Relaxed structures: P21/c Ba2TiO4(001) on I-42d CuGaS2(101)

2 cells of Ba2TiO4(001) on 3 of CuGaS2(101), with [1-10] along [1-3-1]; the film is strained by +4.0% and −3.8% in the plane and +0.5% along its normal. The learned potential PET-MAD placed the film on the substrate, for up to three pairs of terminations. DFT then relaxed up to 6 Å on each side of the interface, with the rest of the substrate held and the rest of the film rigid, and the same atoms of each slab alone.

The interface (32 Ba, 30 Cu, 30 Ga, 64 O, 60 S and 16 Ti atoms), relaxed in r2SCAN+rVV10:
232
Lattice="7.9583 5.8653 0 -7.9583 5.8653 0 0 0 57.6" pbc="T T F"
S -1.647 1.563 6.698
S -4.299 7.428 6.698
S 1.006 7.428 6.698
Cu -0.073 0.267 7.252
Cu -2.726 6.132 7.252
Cu 2.58 6.132 7.252
Cu -0.305 2.854 7.904
Cu -2.958 8.719 7.904
Cu 2.348 8.719 7.904
S -6.537 4.95 8.204
S -1.231 4.95 8.204
S 4.074 4.95 8.204
Ga -5.22 6.821 8.655
Ga 0.085 6.821 8.655
Ga 5.391 6.821 8.655
S 1.361 2.685 9.361
S -1.292 8.55 9.361
S 4.013 8.55 9.361
Ga -2.66 4.486 9.95
Ga 2.645 4.486 9.95
Ga -0.008 10.351 9.95
S -3.987 6.245 10.534
S 1.318 6.245 10.534
S 6.624 6.245 10.534
Cu 0.001 2.138 11.112
Cu -2.652 8.004 11.112
Cu 2.654 8.004 11.112
S -1.324 3.899 11.711
S 3.982 3.899 11.711
S 1.329 9.764 11.711
Cu -5.306 5.665 12.303
Cu 0 5.665 12.303
Cu 5.306 5.665 12.303
S 1.326 1.565 12.892
S -1.326 7.43 12.892
S 3.979 7.43 12.892
Ga -2.653 3.332 13.486
Ga 2.653 3.332 13.486
Ga 0 9.197 13.486
S -3.982 5.098 14.077
S 1.324 5.098 14.077
S 6.629 5.098 14.077
Ga 0 0.999 14.669
Ga -2.653 6.865 14.669
Ga 2.653 6.865 14.669
S -1.326 2.767 15.262
S -3.979 8.632 15.262
S 1.326 8.632 15.262
Cu -5.306 4.532 15.851
Cu 0 4.532 15.851
Cu 5.306 4.532 15.851
S -6.629 6.298 16.443
S -1.324 6.298 16.443
S 3.982 6.298 16.443
Cu -2.653 2.199 17.034
Cu 2.653 2.199 17.034
Cu 0 8.065 17.034
S -3.979 3.964 17.624
S 1.326 3.964 17.624
S -1.326 9.83 17.624
Ga -2.653 5.732 18.217
Ga 2.653 5.732 18.217
Ga 0 11.597 18.217
S -1.329 1.633 18.809
S -3.982 7.498 18.809
S 1.324 7.498 18.809
Ga 0 3.399 19.4
Ga -2.653 9.264 19.4
Ga 2.653 9.264 19.4
S -6.632 5.166 19.994
S -1.326 5.166 19.994
S 3.979 5.166 19.994
Cu -5.306 6.931 20.583
Cu 0 6.932 20.583
Cu 5.306 6.931 20.583
S 1.329 2.832 21.175
S -1.324 8.698 21.175
S 3.982 8.698 21.175
Cu -2.653 4.599 21.766
Cu 2.653 4.599 21.766
Cu 0 10.464 21.766
S -3.979 6.364 22.356
S 1.326 6.364 22.356
S 6.632 6.364 22.356
Ga 0 2.266 22.949
Ga -2.653 8.131 22.949
Ga 2.653 8.131 22.949
S -1.329 4.032 23.541
S 3.977 4.032 23.541
S 1.324 9.898 23.541
Ga -5.307 5.816 24.121
Ga 0.017 5.774 24.135
Ga 5.318 5.792 24.133
S 1.311 1.699 24.739
S -1.33 7.533 24.719
S 4.006 7.569 24.707
Cu 2.666 3.443 25.314
Cu -0.045 9.324 25.313
Cu -2.62 3.46 25.372
S 1.3 5.173 25.926
S -3.935 5.282 25.85
S 6.65 5.254 25.913
Cu 2.709 6.881 26.441
Cu 0.003 1.163 26.549
Cu -2.531 7.013 26.628
S 1.427 8.706 26.926
S -3.902 8.804 27.052
S -1.401 2.831 27.214
Ga -5.36 4.755 27.545
Ga -0.027 4.584 27.708
Ga 5.33 4.728 27.726
Ga -0.406 8.306 28.101
S 3.955 6.408 28.274
S -6.583 6.498 28.302
S -1.325 6.326 28.453
Ga 2.79 2.384 28.85
Ga -2.823 2.357 29.02
S -4.103 4.168 29.245
S -1.174 9.947 29.359
S 1.225 3.941 29.475
O -4.196 7.916 30.366
O -2.625 2.13 30.857
Ba 2.401 6.393 31.054
Ba -5.574 5.84 31.358
O 4.175 4.796 31.766
Ti 3.851 3.058 31.958
Ti -3.63 3.135 32.14
O -3.199 4.843 32.093
O 2.512 8.848 32.211
Ba -0.333 3.016 32.256
O 0.163 6.446 32.368
Ba -0.433 8.951 32.415
O 0.017 0.388 32.512
O 2.225 2.766 32.641
O -2.912 8.454 33.301
O -2.976 2.571 33.747
Ba 5.087 5.794 33.935
Ti 0.686 6.004 34.045
O -5.53 5.621 34.102
O 2.477 5.835 34.118
Ti -7.306 5.962 34.176
Ba -2.802 5.953 34.2
O -0.174 4.475 34.538
O -0.245 10.317 34.649
O 0.232 7.371 35.143
Ba 2.397 3.202 35.246
Ba 2.502 8.95 35.152
O 0.338 1.48 35.298
Ba -1.509 2.975 36.365
O -3.581 4.65 36.437
O 4.377 4.65 36.437
Ba -1.509 8.84 36.365
O -4.175 7.501 36.986
O 3.784 7.501 36.986
Ti -3.289 6.029 37.567
Ti 4.669 6.029 37.567
Ba -6.814 6.264 37.637
Ba 1.144 6.264 37.637
O 0.958 3.656 37.664
O -1.513 6.344 37.693
O 6.445 6.344 37.693
O 0.958 9.521 37.664
O -1.563 3.049 39.191
O -4.03 5.728 39.221
O 3.928 5.728 39.221
O -1.563 8.914 39.191
Ba -4.223 3.124 39.251
Ba 3.735 3.124 39.251
Ti 0.213 3.359 39.316
Ti 0.213 9.224 39.316
O 1.102 1.892 39.904
O 1.102 7.757 39.904
O 0.508 4.743 40.44
O 0.508 10.608 40.44
Ba -1.566 6.413 40.518
Ba 6.392 6.413 40.518
Ba -5.538 6.242 41.634
Ba 2.42 6.242 41.634
O -3.357 7.968 41.704
O 4.602 7.968 41.704
O -3.051 4.988 42.256
O 4.907 4.988 42.256
Ti -3.782 3.443 42.836
Ti 4.176 3.443 42.836
O -0.071 0.937 42.928
Ba -0.25 3.602 42.892
O -0.071 6.803 42.928
Ba -0.25 9.467 42.892
O 2.376 3.618 42.955
O 2.376 9.484 42.955
O -5.447 6.397 44.45
O 2.511 6.397 44.45
O -3.008 3.184 44.483
Ba -2.82 6.39 44.517
Ba 5.138 6.39 44.517
O -3.008 9.05 44.483
Ti 0.709 0.68 44.574
Ti 0.709 6.545 44.574
O -0.006 4.993 45.157
O -0.006 10.858 45.157
O 0.28 2.017 45.706
O 0.28 7.883 45.706
Ba 2.468 3.741 45.776
Ba 2.468 9.606 45.776
Ba -1.498 3.577 46.875
Ba -1.498 9.443 46.875
O -3.663 5.285 47.114
O 4.296 5.285 47.114
O -4.037 8.174 47.623
O 3.922 8.174 47.623
O 0.884 4.066 48.06
O 0.884 9.932 48.06
O -1.356 1.051 48.205
Ti -3.157 6.673 48.172
Ti 4.801 6.673 48.172
Ba -6.654 6.813 48.205
Ba 1.304 6.813 48.205
O -1.356 6.916 48.205
Ba -4.318 3.796 49.786
Ba 3.641 3.796 49.786
Ti 0.199 3.938 49.766
Ti 0.199 9.803 49.766
O -1.627 3.663 49.936
O -3.658 6.383 49.877
O 4.3 6.383 49.877
O -1.627 9.528 49.936
O 1.065 2.509 50.399
O 1.065 8.374 50.399
O -7.217 5.479 50.474
O 0.741 5.479 50.474
Ba -1.205 1.102 50.899
Ba -1.205 6.968 50.899

The strained slab of P21/c Ba2TiO4(001) alone (32 Ba, 64 O and 16 Ti atoms), relaxed in r2SCAN+rVV10:
112
Lattice="7.9583 5.8653 0 -7.9583 5.8653 0 0 0 33.6" pbc="T T F"
Ba -5.154 5.604 7.002
Ba 2.805 5.598 6.998
O -3.184 7.094 7.38
O 4.768 7.094 7.378
O -2.887 4.2 7.496
O 5.073 4.2 7.497
O 0.359 0.306 7.984
O 2.396 3.028 7.956
O 0.362 6.167 7.981
O 2.393 8.9 7.96
Ba -0.324 2.894 8.135
Ti -3.739 8.62 8.115
Ti 4.217 8.621 8.114
Ba -0.323 8.758 8.137
O -5.321 5.658 9.68
Ba -2.65 5.748 9.686
O 2.638 5.653 9.678
Ba 5.308 5.75 9.684
Ti -7.122 5.909 9.697
Ti 0.838 5.907 9.695
O -3.065 2.62 9.823
O -3.064 8.485 9.825
O -0.06 4.424 10.257
O -0.06 10.29 10.258
O 0.319 1.464 10.706
O 0.319 7.33 10.702
Ba 2.492 3.147 10.984
Ba 2.492 9.014 10.984
Ba -1.502 2.963 12.091
Ba -1.502 8.828 12.091
O -3.574 4.638 12.162
O 4.384 4.638 12.162
O -4.168 7.489 12.712
O 3.791 7.489 12.712
Ti -3.282 6.018 13.293
Ti 4.676 6.018 13.293
O 0.965 3.645 13.39
Ba -6.807 6.252 13.363
O -1.506 6.332 13.419
Ba 1.151 6.252 13.363
O 6.452 6.332 13.419
O 0.965 9.51 13.39
O -1.556 3.037 14.917
O -4.023 5.716 14.947
O 3.935 5.716 14.947
O -1.556 8.903 14.917
Ba -4.216 3.112 14.977
Ba 3.742 3.112 14.977
Ti 0.22 3.348 15.042
Ti 0.22 9.213 15.042
O 1.109 1.88 15.63
O 1.109 7.745 15.63
O 0.515 4.731 16.165
Ba -1.559 6.401 16.244
Ba 6.399 6.401 16.244
O 0.515 10.597 16.165
Ba -5.531 6.231 17.36
Ba 2.427 6.231 17.36
O -3.35 7.957 17.43
O 4.609 7.957 17.43
O -3.044 4.977 17.982
O 4.914 4.977 17.982
Ti -3.775 3.432 18.562
Ti 4.183 3.432 18.562
Ba -0.243 3.59 18.617
Ba -0.243 9.455 18.617
O -0.064 0.926 18.654
O 2.383 3.607 18.681
O -0.064 6.791 18.654
O 2.383 9.472 18.681
O -3.001 3.173 20.209
O -5.44 6.385 20.175
Ba -2.813 6.378 20.243
O 2.518 6.385 20.175
Ba 5.145 6.378 20.243
O -3.001 9.038 20.209
Ti 0.716 0.668 20.3
Ti 0.716 6.534 20.3
O 0.001 4.981 20.883
O 0.001 10.847 20.883
O 0.287 2.006 21.432
O 0.287 7.871 21.432
Ba 2.475 3.729 21.502
Ba 2.475 9.595 21.502
Ba -1.491 3.566 22.6
Ba -1.491 9.431 22.6
O -3.655 5.273 22.84
O 4.303 5.273 22.84
O -4.029 8.162 23.349
O 3.929 8.162 23.349
O 0.891 4.055 23.786
O 0.891 9.92 23.786
O -1.349 1.04 23.931
Ti -3.15 6.661 23.898
Ti 4.808 6.661 23.898
Ba -6.647 6.801 23.931
Ba 1.312 6.801 23.931
O -1.349 6.905 23.931
Ba -4.31 3.784 25.512
Ba 3.648 3.784 25.512
Ti 0.206 3.926 25.492
Ti 0.206 9.791 25.492
O -3.651 6.371 25.603
O 4.307 6.371 25.603
O -1.62 3.651 25.662
O -1.62 9.516 25.662
O 1.072 2.497 26.125
O 1.072 8.363 26.125
O -7.21 5.468 26.2
O 0.748 5.468 26.2
Ba -1.198 1.091 26.625
Ba -1.198 6.956 26.625

The interface (32 Ba, 30 Cu, 30 Ga, 64 O, 60 S and 16 Ti atoms), relaxed in r2SCAN+rVV10:
232
Lattice="7.9583 5.8653 0 -7.9583 5.8653 0 0 0 57.6" pbc="T T F"
S -6.631 5.031 6.681
S -1.326 5.031 6.681
S 3.98 5.031 6.681
S 1.266 2.735 7.668
S -1.387 8.601 7.668
S 3.919 8.601 7.668
Ga -5.686 6.636 7.806
Ga -0.381 6.636 7.806
Ga 4.925 6.636 7.806
Ga -2.661 4.394 8.36
Ga 2.645 4.394 8.36
Ga -0.008 10.259 8.36
S -3.904 6.236 9.089
S 1.401 6.236 9.089
S 6.707 6.236 9.089
Cu 0.099 2.175 9.549
Cu -2.554 8.04 9.549
Cu 2.752 8.04 9.549
S -1.339 3.873 10.191
S 3.967 3.873 10.191
S 1.314 9.738 10.191
Cu -5.339 5.646 10.772
Cu -0.033 5.646 10.772
Cu 5.272 5.646 10.772
S 1.327 1.569 11.383
S -1.326 7.435 11.383
S 3.98 7.435 11.383
Ga -2.653 3.332 11.973
Ga 2.653 3.332 11.973
Ga 0 9.197 11.973
S -3.982 5.098 12.564
S 1.324 5.098 12.564
S 6.629 5.098 12.564
Ga 0 0.999 13.156
Ga -2.653 6.865 13.156
Ga 2.653 6.865 13.156
S -1.326 2.767 13.749
S -3.979 8.632 13.749
S 1.326 8.632 13.749
Cu -5.306 4.532 14.339
Cu 0 4.532 14.339
Cu 5.306 4.532 14.339
S -6.629 6.298 14.93
S -1.324 6.298 14.93
S 3.982 6.298 14.93
Cu -2.653 2.199 15.522
Cu 2.653 2.199 15.522
Cu 0 8.065 15.522
S -3.979 3.964 16.111
S 1.326 3.964 16.111
S -1.326 9.83 16.111
Ga -2.653 5.732 16.705
Ga 2.653 5.732 16.705
Ga 0 11.597 16.705
S -1.329 1.633 17.296
S -3.982 7.498 17.296
S 1.324 7.498 17.296
Ga 0 3.399 17.888
Ga -2.653 9.264 17.888
Ga 2.653 9.264 17.888
S -6.632 5.166 18.481
S -1.326 5.166 18.481
S 3.979 5.166 18.481
Cu -5.306 6.931 19.071
Cu 0 6.932 19.071
Cu 5.306 6.931 19.071
S 1.329 2.832 19.662
S -1.324 8.698 19.662
S 3.982 8.698 19.662
Cu -2.653 4.599 20.253
Cu 2.653 4.599 20.253
Cu 0 10.464 20.253
S -3.979 6.364 20.843
S 1.326 6.364 20.843
S 6.632 6.364 20.843
Ga 0 2.266 21.436
Ga -2.653 8.131 21.436
Ga 2.653 8.131 21.436
S -1.329 4.032 22.028
S 3.977 4.032 22.028
S 1.324 9.898 22.028
Ga -5.306 5.798 22.62
Ga 0 5.798 22.62
Ga 5.306 5.799 22.62
S 1.326 1.701 23.213
S -1.326 7.566 23.213
S 3.979 7.566 23.213
Cu -2.653 3.466 23.802
Cu 2.653 3.466 23.802
Cu 0 9.331 23.802
S -3.969 5.234 24.403
S 1.334 5.23 24.385
S 6.654 5.245 24.378
Cu -0.009 1.159 25.006
Cu -2.655 7.004 24.991
Cu 2.679 6.977 24.997
S 1.365 8.769 25.509
S -1.375 2.896 25.606
S -3.962 8.788 25.567
Ga 0.004 4.622 26.144
Ga 5.308 4.7 26.136
Ga -5.276 4.627 26.19
S -1.276 6.439 26.717
S -6.543 6.471 26.703
S 4.006 6.452 26.774
Ga 0.135 8.175 27.329
Ga 2.742 2.361 27.415
Ga -2.626 2.347 27.47
S 1.311 4.073 27.931
S -1.176 10.057 27.866
Cu -0.243 0.464 28.11
S -4.013 4.118 28.057
Cu 2.324 6.047 28.137
Cu -2.94 6.128 28.109
Cu -2.652 8.85 28.814
S 1.193 7.64 29.161
S -4.203 7.512 29.317
S -1.547 1.744 29.351
Cu 0.335 2.81 29.572
Cu 2.633 9.414 29.712
O 1.255 3.525 31.105
Ba -0.368 5.526 31.179
Ba -0.322 10.896 31.321
O 2.137 9.534 31.538
O -6.182 6.511 31.839
O 2.001 6.526 31.97
Ti 1.044 2.191 32.334
O -2.668 4.736 32.345
O -0.485 8.142 32.288
O 5.23 4.742 32.367
Ba 4.719 7.975 32.351
Ti 1.345 8.123 32.403
Ba -3.401 8.074 32.495
O -0.705 1.835 32.631
O 1.983 2.563 33.891
Ti -2.155 5.049 34.039
Ba -5.658 5.181 33.998
O -0.379 5.418 33.956
Ti 5.75 5.025 34.074
Ba 2.232 5.194 34.119
O 1.948 8.361 34.106
O -0.398 10.963 34.127
O -3.099 6.522 34.571
O 4.895 6.529 34.642
O -2.753 9.471 35.059
O -2.567 3.667 35.15
Ba -0.489 7.903 35.248
Ba -0.511 1.904 35.323
Ba -4.468 8.014 36.401
Ba 3.491 8.014 36.401
O -6.54 6.339 36.473
O 1.419 6.339 36.473
O 0.825 3.488 37.022
O 0.825 9.353 37.022
Ti -6.247 4.959 37.603
Ti 1.711 4.959 37.603
O -4.472 4.645 37.729
O 3.487 4.645 37.729
Ba -1.814 4.725 37.673
Ba 6.144 4.725 37.673
O -2.001 7.332 37.7
O 5.958 7.332 37.7
O -4.522 7.94 39.227
O 3.437 7.94 39.227
Ba 0.777 1.999 39.287
O -6.989 5.261 39.257
O 0.97 5.261 39.257
Ba 0.777 7.865 39.287
Ti -2.745 7.63 39.352
Ti 5.213 7.63 39.352
O -1.857 3.232 39.941
O -1.857 9.097 39.941
O -2.451 6.246 40.476
O 5.508 6.246 40.476
Ba -4.524 4.576 40.554
Ba 3.434 4.576 40.554
O 1.643 3.02 41.74
Ba -0.538 4.746 41.67
O 1.643 8.886 41.74
Ba -0.538 10.611 41.67
O -6.009 6 42.292
O 1.949 6 42.292
Ti 1.218 1.68 42.872
Ba -3.208 7.387 42.928
Ba 4.75 7.387 42.928
Ti 1.218 7.546 42.872
O -0.582 1.505 42.991
O -3.029 4.186 42.964
O 4.929 4.186 42.964
O -0.582 7.37 42.991
O 1.992 1.939 44.52
O -0.447 4.592 44.485
O 1.992 7.804 44.52
O -0.447 10.457 44.485
Ti -2.249 4.443 44.61
Ti 5.709 4.443 44.61
Ba -5.778 4.599 44.553
Ba 2.18 4.599 44.553
O -2.964 5.996 45.193
O 4.994 5.996 45.193
O -2.679 3.106 45.742
O -2.679 8.971 45.742
Ba -0.491 1.383 45.812
Ba -0.491 7.248 45.812
Ba -4.457 7.411 46.91
Ba 3.502 7.411 46.91
O -6.621 5.704 47.15
O 1.337 5.704 47.15
O 0.964 2.815 47.659
O 0.964 8.68 47.659
O -2.074 6.922 48.096
O 5.884 6.922 48.096
O -4.315 4.072 48.241
O 3.643 4.072 48.241
Ba -1.654 4.176 48.241
Ti 1.843 4.316 48.209
Ba -1.654 10.041 48.241
Ti 1.843 10.181 48.209
Ba 0.682 1.327 49.822
Ti -2.759 7.051 49.802
Ti 5.199 7.051 49.802
Ba 0.682 7.193 49.822
O 1.342 4.606 49.913
O 1.342 10.471 49.913
O -4.586 7.326 49.972
O 3.372 7.326 49.972
O -1.893 2.615 50.435
O -1.893 8.48 50.435
O -2.217 5.51 50.51
O 5.741 5.51 50.51
Ba -4.164 4.021 50.935
Ba 3.795 4.021 50.935
